Relaxed point defects in Pt4Ga3Ge5 (P-43m)

Each is one defect in a periodic cell, named by the atoms that it adds and removes. Nearby atoms may have rearranged, and its site needn't be the most stable one. Unless it was free, the lattice is the bulk crystal's, which may come from another functional.

One interstitial H atom (Ga12Ge20HPt16), relaxed in r2SCAN with the lattice free:
49
Lattice="6.0187 5.9593 5.9753 -6.0155 6.0198 -6.0393 -5.9754 5.9559 5.9352" pbc="T T T"
Ge -5.991 6 -3.053
Ga -3.015 6.014 -3.043
Pt -4.481 4.487 -1.556
H -4.805 9.302 -0.639
Ge -0.008 0.013 0.002
Ge -2.979 5.978 -0.044
Ga -2.9 8.941 -0.011
Ge -6.215 8.735 0.16
Pt -7.492 10.472 1.423
Pt -10.469 13.468 1.399
Pt -4.476 13.468 1.413
Pt -1.495 4.477 1.464
Pt -4.447 7.441 1.499
Pt -1.5 10.475 1.454
Ge 0.029 5.989 2.936
Ge -8.969 8.965 2.911
Ga 0.008 8.981 2.935
Ge -5.961 11.956 2.897
Ga -2.999 11.973 2.909
Ge -2.976 2.971 2.951
Ga 0 2.997 2.964
Ga -2.961 5.96 2.966
Ga -5.97 8.975 2.968
Ge -2.966 8.954 2.951
Pt 1.605 4.55 4.345
Pt -4.473 4.47 4.436
Pt -7.475 7.477 4.411
Pt -1.48 7.471 4.435
Pt -4.465 10.455 4.412
Pt -7.481 13.449 4.362
Pt -1.497 13.459 4.379
Ge -2.948 5.956 5.944
Ge 0.03 5.954 5.93
Ge -5.955 8.941 5.933
Ge 0.05 8.91 5.929
Ga -2.979 8.96 5.929
Ga 3.017 8.954 5.947
Ge -2.961 11.93 5.903
Ge 0.035 11.911 5.913
Ge -5.98 11.957 5.892
Ge -5.961 14.939 5.878
Ga -3.027 14.963 5.871
Ge 3.054 5.964 5.96
Pt -1.448 10.431 7.407
Pt -4.458 13.46 7.379
Ga -2.926 11.99 8.838
Ge -2.916 8.93 8.88
Ga 0.03 8.941 8.925
Ge 0.041 11.911 8.926
